Relaxed point defects in Sr5Ga6O14 (P21/c)

Each is one defect in a periodic cell, named by the atoms that it adds and removes. Nearby atoms may have rearranged, and its site needn't be the most stable one. Unless it was free, the lattice is the bulk crystal's, which may come from another functional.

Bi in place of one Sr atom (BiGa24O56Sr19, charge +3), loosely relaxed in r2SCAN:
100
Lattice="8.1561 -8.1903 -0.0255 -8.1561 -8.1903 0.0255 -7.7474 0 -10.8604" pbc="T T T"
Sr -12.569 -10.062 -10.718
Sr -9.037 -3.37 -10.479
Sr -9.123 -11.634 -10.438
O -8.683 -14.178 -9.787
O -8.633 -5.884 -9.836
O -3.028 -11.87 -9.546
O -11.286 -11.832 -9.537
O -3.23 -8.316 -9.483
O -5.142 -6.049 -9.361
O -5.111 -14.207 -9.315
O -11.344 -8.189 -9.265
O -5.985 -8.995 -9.235
O -5.995 -0.616 -9.203
O -8.724 -9.671 -9.104
O -0.552 -9.612 -9.073
O -6.807 -11.822 -8.896
O -6.587 -3.383 -8.936
Ga -4.794 -7.738 -8.596
Ga -12.936 -7.645 -8.487
Ga -7.097 -10.083 -8.234
Ga -2.043 -8.898 -8.228
Ga -7.071 -1.732 -8.216
Ga -10.057 -8.857 -8.132
Ga -5.69 -4.788 -8.083
Ga -5.732 -13.047 -8.035
Ga -0.645 -6.038 -8.008
Ga -8.708 -5.93 -8.018
Ga -2.885 -3.587 -7.756
Ga -2.925 -11.844 -7.743
O -1.418 -7.495 -7.177
O -1.598 -12.925 -7.05
O -9.275 -7.506 -7.13
O -7.082 -5.557 -7.137
O -1.512 -4.665 -7.107
O -7.057 -14.12 -7.041
O -2.602 -10.163 -6.985
O -10.706 -10.108 -6.919
O -4.428 -4.202 -6.874
O -4.508 -12.41 -6.845
O -4.611 -7.746 -6.799
O -4.775 -15.887 -6.63
O -7.121 -9.966 -6.422
O 1.064 -9.429 -6.406
Sr -6.666 -7.42 -5.729
Sr -3.226 -6.16 -5.561
Sr -2.985 -14.397 -5.484
Sr -7.861 -12.21 -5.485
Sr -4.682 -10.112 -5.496
Bi 1.598 -7.429 -5.543
Sr 0.178 -12.412 -5.292
Sr -4.504 -2.043 -5.326
Sr -1.291 -9.007 -5.226
Sr -9.181 -8.961 -5.059
O -0.282 -6.609 -4.531
O -8.807 -6.375 -4.363
O 2.807 -6.231 -4.24
O -3.311 -8.585 -4.135
O -3.134 -0.411 -4.131
O -3.151 -12.261 -4.006
O -3.249 -4.031 -3.984
O -5.312 -6.172 -3.94
O -6.043 -11.546 -3.819
O 2.063 -11.519 -3.849
O 1.783 -8.663 -3.759
O -0.62 -10.673 -3.666
O -0.59 -2.656 -3.689
O -6.687 -8.791 -3.628
Ga -4.793 -12.749 -3.333
Ga -4.853 -4.542 -3.127
Ga 1.057 -10.289 -2.886
Ga -7.127 -10.403 -2.795
Ga -1.995 -3.445 -2.769
Ga -1.989 -11.541 -2.741
Ga -5.843 -7.433 -2.664
Ga -0.712 -14.496 -2.57
Ga -0.624 -6.431 -2.643
Ga 2.55 -7.182 -2.547
Ga 5.191 -8.726 -2.358
Ga -3.107 -8.689 -2.342
O -1.12 -4.811 -1.859
O -1.752 -7.585 -1.752
O 3.301 -5.407 -1.758
O -1.158 -12.867 -1.746
O 0.938 -6.806 -1.744
O -7.229 -6.67 -1.698
O -1.768 -15.696 -1.634
O -2.817 -10.386 -1.544
O 3.609 -8.235 -1.502
O -2.547 -2.179 -1.52
O -4.612 -8.035 -1.427
O -4.712 -4.524 -1.329
O 0.98 -10.403 -1.081
O 1.055 -2.37 -1.009
Sr 1.323 -12.957 -0.345
Sr 1.346 -4.863 -0.341
Sr 3.403 -10.262 -0.054
Sr -0.013 -16.373 -0.021
Sr 0.004 -8.242 -0.013
Sr 4.835 -6.265 -0.021
Sr -3.33 -6.111 -0.032

Bi in place of one Sr atom (BiGa24O56Sr19, charge -1), loosely relaxed in r2SCAN:
100
Lattice="8.1561 -8.1903 -0.0255 -8.1561 -8.1903 0.0255 -7.7474 0 -10.8604" pbc="T T T"
Bi 0.405 -8.194 -10.869
Sr -12.577 -10.295 -10.797
Sr -10.997 -6.063 -10.828
Sr -9.131 -3.075 -10.661
Sr -8.942 -11.566 -10.616
O -8.546 -14.147 -9.865
O -8.599 -5.873 -9.847
O -11.051 -11.877 -9.559
O -3.034 -11.794 -9.556
O -11.305 -8.39 -9.391
O -3.018 -8.325 -9.398
O -5.008 -6.107 -9.386
O -4.906 -14.24 -9.274
O -5.904 -8.901 -9.248
O -6.462 -11.695 -9.113
O -8.614 -9.709 -9.131
O -6.117 -3.398 -9.097
O -6.142 -0.584 -9.093
O -0.555 -10.384 -8.566
Ga -4.603 -7.767 -8.573
Ga -12.839 -7.746 -8.509
Ga -6.969 -10.086 -8.277
Ga -1.752 -8.997 -8.229
Ga -10.012 -8.934 -8.187
Ga -5.566 -12.967 -8.077
Ga -0.423 -6.041 -8.065
Ga -5.527 -4.855 -8.111
Ga -6.93 -2 -8.141
Ga -8.68 -5.928 -8.034
Ga -2.766 -11.72 -7.758
Ga -2.753 -3.67 -7.783
O -0.816 -7.688 -7.277
O -9.147 -7.575 -7.251
O -6.962 -13.789 -7.163
O -7.014 -5.528 -7.215
O -1.509 -4.867 -7.121
O -9.762 -4.792 -7.044
O -4.373 -12.318 -6.872
O -10.55 -10.205 -6.927
O -2.597 -10.062 -6.887
O -4.295 -4.27 -6.884
O -4.544 -7.684 -6.774
O -4.459 -15.972 -6.744
O -7.029 -9.999 -6.462
O 1.284 -10.068 -6.348
Sr 1.557 -7.541 -5.794
Sr -6.641 -7.444 -5.788
Sr -3.194 -14.26 -5.475
Sr -3.117 -6.174 -5.451
Sr -7.946 -12.284 -5.422
Sr -4.624 -10.209 -5.417
Sr -7.937 -4.106 -5.412
Sr -4.543 -2.119 -5.391
Sr -1.106 -8.944 -5.094
Sr -9.3 -8.843 -5.075
O -9.025 -6.326 -4.507
O -0.707 -6.385 -4.411
O -3.199 -8.688 -4.097
O -3.272 -0.421 -4.107
O -3.44 -12.109 -3.988
O -5.153 -6.299 -3.994
O -3.352 -4.059 -3.994
O 2.823 -6.183 -3.942
O 2.03 -11.587 -3.81
O -6.227 -11.525 -3.746
O -0.724 -10.853 -3.654
O -0.762 -2.583 -3.703
O 1.412 -8.805 -3.622
O -6.894 -8.701 -3.602
Ga -4.979 -12.717 -3.09
Ga -4.954 -4.651 -3.106
Ga -2.209 -11.531 -2.758
Ga 0.941 -10.445 -2.835
Ga -7.298 -10.338 -2.8
Ga -2.152 -3.412 -2.793
Ga -0.812 -14.396 -2.713
Ga 2.282 -7.453 -2.684
Ga -5.97 -7.38 -2.66
Ga -0.761 -6.302 -2.595
Ga -3.128 -8.617 -2.296
Ga 5.106 -8.644 -2.342
O -7.189 -6.034 -2.282
O -1.616 -12.985 -1.77
O -1.265 -4.692 -1.761
O -1.604 -15.796 -1.745
O 0.884 -6.673 -1.742
O -1.824 -7.487 -1.621
O -2.822 -2.153 -1.587
O -2.734 -10.278 -1.487
O -4.715 -8.046 -1.477
O 3.566 -8.001 -1.472
O -4.7 -4.594 -1.308
O 3.321 -4.508 -1.315
O 0.856 -10.497 -1.022
O 0.819 -2.245 -1
Sr 1.211 -4.813 -0.26
Sr 1.4 -13.324 -0.203
Sr 4.842 -6.087 -0.068
Sr 3.261 -10.33 -0.042
Sr 0.012 -8.187 -0.002

Bi in place of one Sr atom (BiGa24O56Sr19, atomic moments summing to 0.7 μB), relaxed in r2SCAN:
100
Lattice="8.1561 -8.1903 -0.0255 -8.1561 -8.1903 0.0255 -7.7474 0 -10.8604" pbc="T T T"
Sr -4.457 -10.299 -10.862
Sr -12.539 -10.248 -10.82
Sr -9.058 -3.183 -10.576
Sr -9.013 -11.561 -10.549
O -8.616 -5.875 -9.857
O -8.688 -14.202 -9.838
O -11.14 -11.836 -9.538
O -2.972 -11.763 -9.545
O -11.238 -8.27 -9.415
O -3.107 -8.301 -9.41
O -5.067 -6.072 -9.375
O -4.961 -14.203 -9.325
O -5.95 -8.9 -9.23
O -5.894 -0.72 -9.189
O -6.525 -11.702 -9.112
O -8.64 -9.695 -9.113
O -6.453 -3.462 -9.096
O -0.416 -9.614 -9.023
Ga -4.686 -7.731 -8.571
Ga -12.804 -7.695 -8.541
Ga -7.004 -10.093 -8.264
Ga -10.029 -8.899 -8.186
Ga -1.895 -8.881 -8.159
Ga -6.934 -1.895 -8.199
Ga -5.648 -12.993 -8.091
Ga -5.635 -4.821 -8.117
Ga -8.696 -5.951 -8.046
Ga -0.543 -5.999 -8.034
Ga -2.841 -3.608 -7.765
Ga -2.851 -11.781 -7.742
O -7.043 -13.812 -7.188
O -9.184 -7.559 -7.207
O -7.053 -5.569 -7.191
O -1.116 -7.534 -7.142
O -9.755 -4.775 -7.063
O -1.555 -4.749 -7.102
O -4.436 -12.335 -6.881
O -10.643 -10.138 -6.931
O -2.464 -10.141 -6.911
O -4.405 -4.201 -6.899
O -4.502 -15.901 -6.765
O -4.537 -7.733 -6.77
O -7.063 -10.019 -6.452
O 1.147 -10.006 -6.417
Sr -6.657 -7.462 -5.793
Sr 1.558 -7.461 -5.756
Sr -3.131 -14.327 -5.473
Sr -3.11 -6.183 -5.484
Sr -7.944 -12.287 -5.421
Sr -4.623 -10.202 -5.385
Sr -7.945 -4.098 -5.421
Sr -4.603 -2.058 -5.396
Sr -9.291 -8.923 -5.111
Sr -1.076 -8.922 -5.074
O -8.882 -6.379 -4.449
O -0.67 -6.364 -4.415
O -3.197 -8.653 -4.096
O -3.232 -0.484 -4.099
O -3.328 -12.184 -3.97
O -5.266 -6.244 -3.957
O -3.297 -4.048 -3.988
O 2.909 -6.247 -3.935
O -6.177 -11.634 -3.766
O 2.022 -11.611 -3.804
O -0.68 -10.816 -3.678
O -6.619 -8.849 -3.723
O 1.451 -8.826 -3.659
O -0.691 -2.573 -3.679
Ga -4.892 -12.776 -3.103
Ga -4.88 -4.605 -3.126
Ga -2.099 -11.563 -2.752
Ga -7.19 -10.386 -2.833
Ga 0.961 -10.434 -2.822
Ga -2.087 -3.39 -2.775
Ga -0.797 -14.489 -2.666
Ga -5.838 -7.501 -2.706
Ga 2.295 -7.486 -2.679
Ga -0.731 -6.291 -2.602
Ga -3.047 -8.654 -2.295
Ga 5.068 -8.688 -2.322
O -1.281 -12.922 -1.771
O -7.315 -6.764 -1.844
O 0.905 -6.69 -1.753
O -1.211 -4.682 -1.754
O -1.839 -15.664 -1.678
O -1.784 -7.484 -1.636
O -2.665 -10.313 -1.491
O -4.626 -8.084 -1.457
O -2.772 -2.18 -1.541
O 3.503 -8.114 -1.448
O -4.758 -4.62 -1.323
O 3.406 -4.549 -1.33
O 0.885 -10.511 -1.011
O 0.953 -2.188 -1.029
Sr 1.327 -13.198 -0.29
Sr 1.28 -4.824 -0.318
Bi -8.15 -8.189 0.026
Sr 0.006 -8.194 -0.004
Sr -3.274 -6.085 -0.003
Sr 4.805 -6.136 -0.046

Bi in place of one Sr atom (BiGa24O56Sr19, charge +2, atomic moments summing to 0.9 μB), loosely relaxed in r2SCAN:
100
Lattice="8.1561 -8.1903 -0.0255 -8.1561 -8.1903 0.0255 -7.7474 0 -10.8604" pbc="T T T"
Sr -12.591 -10.084 -10.708
Sr -9.107 -11.606 -10.464
Sr -9.047 -3.375 -10.492
O -8.674 -14.156 -9.816
O -8.635 -5.894 -9.832
O -11.27 -11.83 -9.547
O -3.029 -11.84 -9.544
O -3.184 -8.314 -9.464
O -5.114 -6.062 -9.371
O -5.087 -14.202 -9.331
O -11.342 -8.206 -9.29
O -5.966 -8.96 -9.217
O -6.003 -0.617 -9.199
O -8.708 -9.659 -9.101
O -0.523 -9.646 -9.091
O -6.732 -11.767 -8.969
O -6.524 -3.416 -9.034
Ga -4.746 -7.732 -8.579
Ga -12.929 -7.645 -8.496
Ga -7.077 -10.073 -8.236
Ga -1.98 -8.901 -8.219
Ga -7.039 -1.808 -8.234
Ga -5.71 -13.014 -8.064
Ga -10.062 -8.86 -8.142
Ga -5.672 -4.799 -8.106
Ga -0.599 -6.009 -8.033
Ga -8.709 -5.938 -8.018
Ga -2.881 -3.588 -7.765
Ga -2.909 -11.816 -7.743
O -1.306 -7.505 -7.192
O -7.078 -5.543 -7.156
O -7.043 -14.007 -7.103
O -1.6 -12.927 -7.067
O -9.279 -7.51 -7.134
O -1.519 -4.672 -7.123
O -2.553 -10.148 -6.963
O -4.49 -12.376 -6.862
O -10.703 -10.111 -6.926
O -4.425 -4.205 -6.886
O -4.574 -7.728 -6.78
O -4.734 -15.899 -6.66
O -7.111 -9.971 -6.423
O 1.112 -9.729 -6.423
Sr -6.645 -7.385 -5.719
Bi 1.59 -7.451 -5.618
Sr -2.994 -14.401 -5.489
Sr -4.665 -10.118 -5.485
Sr -3.164 -6.146 -5.531
Sr -7.883 -12.262 -5.447
Sr 0.181 -12.314 -5.362
Sr -4.534 -2.047 -5.335
Sr -1.242 -8.951 -5.184
Sr -9.174 -8.97 -5.071
O -0.548 -6.464 -4.46
O -8.793 -6.342 -4.387
O 2.792 -6.238 -4.241
O -3.288 -8.627 -4.106
O -3.134 -0.414 -4.144
O -3.178 -12.265 -4.011
O -3.265 -4.011 -3.98
O -5.266 -6.197 -3.925
O 2.04 -11.551 -3.825
O -6.049 -11.544 -3.817
O -0.636 -10.674 -3.652
O 1.747 -8.696 -3.703
O -0.606 -2.659 -3.674
O -6.7 -8.787 -3.639
Ga -4.818 -12.78 -3.337
Ga -4.858 -4.55 -3.121
Ga 1.048 -10.296 -2.866
Ga -2.012 -11.549 -2.753
Ga -7.134 -10.4 -2.803
Ga -2.024 -3.424 -2.752
Ga -5.845 -7.445 -2.66
Ga -0.715 -14.486 -2.595
Ga 2.488 -7.197 -2.571
Ga -0.722 -6.388 -2.609
Ga 5.158 -8.702 -2.367
Ga -3.107 -8.705 -2.311
O -1.184 -12.874 -1.752
O 0.884 -6.77 -1.762
O -1.216 -4.784 -1.777
O -1.771 -15.692 -1.659
O -1.794 -7.579 -1.672
O -7.236 -6.673 -1.712
O 3.275 -5.391 -1.74
O -2.824 -10.406 -1.529
O 3.585 -8.201 -1.496
O -2.581 -2.149 -1.516
O -4.636 -8.066 -1.418
O -4.712 -4.525 -1.323
O 0.956 -10.419 -1.057
O 1.036 -2.358 -1.019
Sr 1.316 -12.963 -0.355
Sr 1.339 -4.858 -0.349
Sr -0.022 -16.372 -0.023
Sr 3.389 -10.25 -0.045
Sr 0.02 -8.218 -0.004
Sr 4.836 -6.249 -0.039
Sr -3.329 -6.109 -0.029

Bi in place of one Sr atom (BiGa24O56Sr19, charge +1), loosely relaxed in r2SCAN:
100
Lattice="8.1561 -8.1903 -0.0255 -8.1561 -8.1903 0.0255 -7.7474 0 -10.8604" pbc="T T T"
Sr -7.704 -8.183 -10.858
Sr -12.585 -10.255 -10.815
Sr -9.062 -11.539 -10.518
Sr -9.07 -3.368 -10.505
O -8.635 -14.118 -9.853
O -8.641 -5.901 -9.833
O -11.186 -11.829 -9.531
O -3.036 -11.792 -9.533
O -5.039 -14.198 -9.37
O -11.289 -8.256 -9.361
O -3.11 -8.283 -9.437
O -5.087 -6.069 -9.372
O -14.131 -8.828 -9.253
O -5.928 -8.925 -9.22
O -0.49 -9.686 -9.099
O -8.65 -9.644 -9.096
O -6.455 -3.442 -9.08
O -6.612 -11.713 -9.04
Ga -12.878 -7.675 -8.601
Ga -4.687 -7.724 -8.569
Ga -6.981 -1.839 -8.282
Ga -7.018 -10.069 -8.238
Ga -10.049 -8.888 -8.161
Ga -1.908 -8.904 -8.195
Ga -5.656 -12.99 -8.104
Ga -0.555 -5.987 -8.071
Ga -5.651 -4.818 -8.108
Ga -8.711 -5.965 -8.021
Ga -2.854 -3.607 -7.757
Ga -2.88 -11.786 -7.735
O -7.011 -13.922 -7.172
O -1.117 -7.54 -7.204
O -7.068 -5.568 -7.174
O -9.287 -7.528 -7.145
O -9.758 -4.755 -7.062
O -1.531 -4.728 -7.113
O -4.454 -12.371 -6.872
O -10.684 -10.127 -6.924
O -2.489 -10.138 -6.925
O -4.41 -4.218 -6.886
O -4.667 -15.858 -6.766
O -4.529 -7.724 -6.77
O 1.206 -9.809 -6.488
O -7.081 -9.978 -6.426
Bi 1.615 -7.484 -5.824
Sr -6.621 -7.423 -5.732
Sr -3.053 -14.368 -5.474
Sr -3.136 -6.14 -5.483
Sr 0.158 -12.292 -5.427
Sr -4.634 -10.192 -5.418
Sr 0.234 -4.143 -5.436
Sr -4.579 -2.109 -5.342
Sr -9.217 -8.965 -5.078
Sr -1.157 -8.878 -5.098
O -8.813 -6.357 -4.41
O -0.742 -6.36 -4.414
O -3.259 -8.668 -4.084
O 2.832 -6.276 -4.078
O -3.203 -0.444 -4.147
O -3.267 -12.273 -3.995
O -3.331 -3.992 -3.972
O -5.244 -6.256 -3.908
O -6.123 -11.609 -3.812
O 1.973 -11.644 -3.817
O -0.7 -10.75 -3.686
O -6.702 -8.832 -3.651
O 1.561 -8.841 -3.738
O -0.674 -2.664 -3.681
Ga -4.876 -12.799 -3.188
Ga -4.897 -4.596 -3.11
Ga 0.957 -10.414 -2.854
Ga -2.082 -11.583 -2.759
Ga -7.186 -10.439 -2.818
Ga -5.849 -7.504 -2.658
Ga 2.3 -7.469 -2.71
Ga -2.095 -3.4 -2.742
Ga -0.722 -14.487 -2.619
Ga -0.781 -6.326 -2.597
Ga 5.099 -8.659 -2.368
Ga -3.078 -8.701 -2.288
O -1.193 -12.886 -1.77
O 0.891 -6.697 -1.807
O -1.806 -15.671 -1.681
O -7.249 -6.712 -1.736
O -1.325 -4.758 -1.728
O -1.778 -7.567 -1.633
O -2.738 -10.375 -1.505
O 3.527 -8.088 -1.503
O -2.66 -2.112 -1.516
O -4.635 -8.104 -1.415
O 3.407 -4.699 -1.423
O -4.732 -4.535 -1.314
O 0.914 -10.448 -1.04
O 0.915 -2.332 -1.029
Sr 1.302 -13.022 -0.342
Sr 1.323 -4.844 -0.342
Sr -3.317 -6.12 -0.051
Sr 4.822 -6.141 -0.054
Sr 3.358 -10.25 -0.028
Sr -0.062 -0.03 -0.049

As in place of one Ga atom (AsGa23O56Sr20, charge +2), loosely relaxed in r2SCAN:
100
Lattice="8.1561 -8.1903 -0.0255 -8.1561 -8.1903 0.0255 -7.7474 0 -10.8604" pbc="T T T"
Sr -4.397 -10.259 -10.861
Sr -9.056 -3.307 -10.551
Sr -9.091 -11.559 -10.507
O -8.625 -14.105 -9.856
O -8.628 -5.898 -9.848
O -3.013 -11.864 -9.563
O -11.193 -11.757 -9.5
O -3.07 -8.291 -9.442
O -5.03 -6.048 -9.373
O -4.987 -14.335 -9.295
O -11.351 -8.206 -9.281
O -5.93 -8.872 -9.242
O -6.458 -11.669 -9.125
O -8.652 -9.651 -9.108
O -0.412 -9.649 -9.105
O -14.03 -8.758 -9.137
O -6.376 -3.403 -9.107
As -12.83 -7.687 -8.567
Ga -4.65 -7.714 -8.579
Ga -6.977 -10.055 -8.275
Ga -1.862 -8.882 -8.193
Ga -6.995 -1.915 -8.202
Ga -5.667 -12.943 -8.064
Ga -9.989 -8.921 -8.097
Ga -0.547 -5.968 -8.068
Ga -5.615 -4.808 -8.113
Ga -8.689 -5.957 -8.034
Ga -2.832 -11.801 -7.765
Ga -2.875 -3.598 -7.729
O -7.029 -13.815 -7.21
O -9.266 -7.523 -7.155
O -1.043 -7.548 -7.191
O -7.038 -5.576 -7.207
O -9.722 -4.756 -7.057
O -1.559 -4.733 -7.11
O -2.465 -10.146 -6.966
O -4.562 -15.822 -6.928
O -4.395 -12.405 -6.888
O -10.708 -10.11 -6.899
O -4.419 -4.21 -6.855
O -4.492 -7.739 -6.78
O -7.061 -10.006 -6.465
O 1.183 -9.949 -6.442
Sr -6.59 -7.443 -5.758
Sr 1.449 -7.439 -5.709
Sr -3.115 -6.162 -5.477
Sr -3.066 -14.302 -5.418
Sr -7.944 -12.285 -5.42
Sr -4.616 -10.229 -5.412
Sr -7.94 -4.118 -5.398
Sr -4.627 -2.131 -5.29
Sr -1.17 -8.954 -5.105
Sr -9.23 -8.908 -5.024
O -8.838 -6.357 -4.409
O -0.677 -6.407 -4.44
O -3.257 -8.69 -4.083
O -3.242 -0.435 -4.145
O -3.299 -12.22 -3.963
O 2.898 -6.236 -3.974
O -3.334 -4.021 -3.973
O -5.236 -6.279 -3.907
O 1.977 -11.661 -3.765
O -6.145 -11.595 -3.784
O -0.689 -10.789 -3.68
O 1.518 -8.848 -3.686
O -0.701 -2.642 -3.68
O -6.743 -8.818 -3.648
Ga -4.893 -12.773 -3.123
Ga -4.889 -4.626 -3.103
Ga -7.217 -10.426 -2.81
Ga 0.952 -10.413 -2.834
Ga -2.107 -3.404 -2.753
Ga -2.076 -11.582 -2.747
Ga -5.853 -7.515 -2.655
Ga 2.314 -7.48 -2.706
Ga -0.729 -14.493 -2.622
Ga -0.755 -6.332 -2.626
Ga 5.075 -8.665 -2.364
Ga -3.079 -8.702 -2.288
O -1.223 -12.908 -1.752
O 0.898 -6.7 -1.801
O -1.799 -15.699 -1.69
O -1.788 -7.547 -1.652
O -7.25 -6.704 -1.738
O -1.325 -4.766 -1.746
O -2.695 -10.358 -1.483
O 3.528 -8.084 -1.47
O -2.69 -2.127 -1.523
O -4.647 -8.138 -1.403
O -4.739 -4.568 -1.302
O 3.394 -4.555 -1.341
O 0.895 -10.477 -1.019
O 0.863 -2.306 -1.015
Sr 1.258 -12.963 -0.423
Sr 1.28 -4.897 -0.308
Sr -4.853 -10.413 -0.094
Sr 0.052 -8.227 -0.054
Sr 8.077 -8.187 -0.097
Sr 4.817 -6.145 -0.077
Sr -3.228 -6.048 -0.142

As in place of one Ga atom (AsGa23O56Sr20), loosely relaxed in r2SCAN:
100
Lattice="8.1561 -8.1903 -0.0255 -8.1561 -8.1903 0.0255 -7.7474 0 -10.8604" pbc="T T T"
Sr -7.692 -16.316 -10.833
Sr -4.419 -10.278 -10.796
Sr -7.958 -8.243 -10.786
Sr -9.247 -11.42 -10.633
Sr -9.045 -3.3 -10.54
O -10.436 -8.667 -10.114
O -8.621 -5.829 -9.865
O -8.635 -14.016 -9.833
O -11.265 -11.875 -9.508
O -2.957 -11.829 -9.524
O -3.094 -8.286 -9.44
O -5.035 -6.022 -9.376
O -5.04 -14.397 -9.25
O -5.977 -8.818 -9.227
O -6.093 -11.649 -9.112
O -0.434 -9.613 -9.1
O -6.471 -3.421 -9.082
O -5.877 -0.585 -9.033
O -8.495 -10.047 -8.894
Ga -4.673 -7.685 -8.593
Ga -9.957 -8.995 -8.388
As -12.659 -7.76 -8.42
Ga -6.806 -10.157 -8.222
Ga -1.882 -8.861 -8.188
Ga -7.002 -1.88 -8.182
Ga -8.688 -5.967 -8.053
Ga -5.634 -4.792 -8.116
Ga -5.575 -13.051 -8.034
Ga -0.576 -5.883 -8.043
Ga -2.812 -11.812 -7.728
Ga -2.909 -3.566 -7.742
O -9.241 -7.603 -7.333
O -7.084 -13.68 -7.179
O -1.066 -7.502 -7.197
O -7.031 -5.623 -7.212
O -1.624 -4.701 -7.051
O -2.468 -10.134 -6.951
O -10.809 -10.021 -7.039
O -9.696 -4.777 -7.026
O -4.777 -15.669 -6.763
O -4.343 -12.444 -6.823
O -4.466 -7.69 -6.798
O -4.466 -4.157 -6.845
O -6.895 -10.036 -6.402
O 1.095 -9.986 -6.404
Sr -6.572 -7.512 -5.796
Sr 1.331 -7.379 -5.701
Sr -3.125 -6.137 -5.458
Sr -3.142 -14.318 -5.411
Sr -7.953 -12.216 -5.407
Sr -4.599 -10.278 -5.359
Sr -7.877 -4.171 -5.392
Sr -4.677 -2.052 -5.314
Sr -9.311 -8.904 -5.193
Sr -1.171 -8.974 -5.115
O -8.879 -6.412 -4.415
O -0.665 -6.343 -4.444
O -3.263 -8.638 -4.133
O -3.229 -0.444 -4.119
O -3.371 -12.246 -4.008
O -5.283 -6.212 -3.943
O 2.835 -6.248 -3.914
O -3.324 -4.009 -3.949
O -6.195 -11.602 -3.725
O 2.002 -11.613 -3.74
O -0.702 -10.845 -3.72
O -6.702 -8.796 -3.667
O 1.456 -8.84 -3.666
O -0.723 -2.522 -3.695
Ga -4.933 -12.785 -3.09
Ga -4.883 -4.595 -3.066
Ga -2.119 -11.628 -2.824
Ga -7.235 -10.361 -2.795
Ga 0.91 -10.416 -2.818
Ga -2.076 -3.376 -2.758
Ga -5.88 -7.45 -2.685
Ga -0.762 -14.536 -2.62
Ga 2.276 -7.509 -2.647
Ga -0.714 -6.298 -2.629
Ga -3.108 -8.664 -2.327
Ga 5.098 -8.689 -2.335
O -1.327 -12.951 -1.786
O -1.828 -7.477 -1.755
O -1.175 -4.683 -1.787
O 0.865 -6.769 -1.709
O -7.265 -6.651 -1.747
O -1.757 -15.758 -1.628
O -2.795 -10.377 -1.647
O -4.673 -8.088 -1.457
O 3.542 -8.104 -1.462
O -2.729 -2.164 -1.508
O -4.761 -4.626 -1.266
O 3.405 -4.568 -1.324
O 0.806 -10.503 -1.009
O 0.886 -2.206 -1
Sr 1.224 -12.949 -0.324
Sr 1.29 -4.876 -0.306
Sr 4.827 -6.129 -0.055
Sr -4.794 -10.262 -0.007
Sr -3.286 -6.213 -0.037

As in place of one Ga atom (AsGa23O56Sr20, charge +1, atomic moments summing to 0.8 μB), loosely relaxed in r2SCAN:
100
Lattice="8.1561 -8.1903 -0.0255 -8.1561 -8.1903 0.0255 -7.7474 0 -10.8604" pbc="T T T"
Sr -7.69 -16.296 -10.855
Sr -4.395 -10.232 -10.868
Sr -9.041 -3.295 -10.551
Sr -9.08 -11.569 -10.478
O -8.676 -14.103 -9.841
O -8.642 -5.89 -9.845
O -5.174 -14.219 -9.566
O -3.006 -11.828 -9.584
O -11.188 -11.784 -9.481
O -3.112 -8.296 -9.435
O -5.052 -6.042 -9.359
O -5.96 -8.866 -9.234
O -11.39 -8.214 -9.232
O -6.586 -11.647 -9.144
O -8.694 -9.626 -9.109
O -0.416 -9.62 -9.121
O -14.002 -8.768 -9.052
O -6.405 -3.399 -9.101
Ga -4.682 -7.711 -8.568
As -12.852 -7.588 -8.393
Ga -7.031 -10.04 -8.273
Ga -5.712 -12.979 -8.203
Ga -1.881 -8.899 -8.212
Ga -6.986 -1.878 -8.198
Ga -10.045 -8.906 -8.089
Ga -0.556 -5.981 -8.054
Ga -5.635 -4.79 -8.105
Ga -8.708 -5.961 -8.031
Ga -2.878 -11.82 -7.782
Ga -2.859 -3.608 -7.709
O -7.03 -13.839 -7.224
O -1.095 -7.555 -7.191
O -7.063 -5.552 -7.197
O -9.248 -7.534 -7.144
O -9.776 -4.781 -7.061
O -1.56 -4.756 -7.079
O -4.472 -12.407 -6.968
O -2.492 -10.163 -6.981
O -10.621 -10.157 -6.861
O -4.423 -4.202 -6.855
O -4.522 -7.735 -6.769
O -12.679 -8.022 -6.685
O -7.071 -9.989 -6.459
O 1.079 -9.988 -6.425
Sr -6.622 -7.418 -5.752
Sr 1.448 -7.456 -5.711
Sr -3.116 -6.165 -5.485
Sr -3.097 -14.367 -5.424
Sr -7.914 -12.286 -5.435
Sr 0.163 -12.284 -5.436
Sr -4.642 -10.229 -5.435
Sr -4.617 -2.081 -5.311
Sr -1.192 -8.961 -5.13
Sr -9.219 -8.937 -5.038
O -8.86 -6.365 -4.402
O -0.68 -6.421 -4.433
O -3.27 -8.712 -4.084
O -3.196 -0.432 -4.098
O -3.281 -12.228 -3.969
O 2.899 -6.227 -3.963
O -3.313 -4.012 -3.993
O -5.216 -6.275 -3.923
O 1.96 -11.673 -3.791
O -6.13 -11.59 -3.779
O -0.693 -10.76 -3.666
O 1.58 -8.852 -3.691
O -6.729 -8.817 -3.66
O -0.677 -2.652 -3.673
Ga -4.873 -12.765 -3.116
Ga -4.878 -4.609 -3.136
Ga 0.967 -10.402 -2.851
Ga -7.2 -10.417 -2.799
Ga -2.099 -3.406 -2.754
Ga -2.076 -11.573 -2.737
Ga -5.843 -7.508 -2.672
Ga 2.336 -7.477 -2.693
Ga -0.734 -14.499 -2.614
Ga -0.754 -6.331 -2.618
Ga -3.081 -8.703 -2.289
Ga 5.12 -8.663 -2.323
O -1.22 -12.902 -1.752
O -7.232 -6.675 -1.771
O 0.902 -6.713 -1.794
O -1.808 -7.529 -1.651
O -1.29 -4.753 -1.749
O -1.752 -15.71 -1.63
O -2.693 -10.352 -1.469
O 3.559 -8.06 -1.455
O -2.684 -2.141 -1.514
O -4.651 -8.137 -1.416
O 3.409 -4.557 -1.336
O -4.711 -4.526 -1.341
O 0.916 -10.43 -1.037
O 0.901 -2.281 -1.006
Sr 1.274 -12.914 -0.484
Sr 1.294 -4.877 -0.316
Sr -3.31 -6.061 -0.084
Sr -4.84 -10.339 -0.002
Sr 0.012 -8.211 -0.039
Sr 4.821 -6.142 -0.049
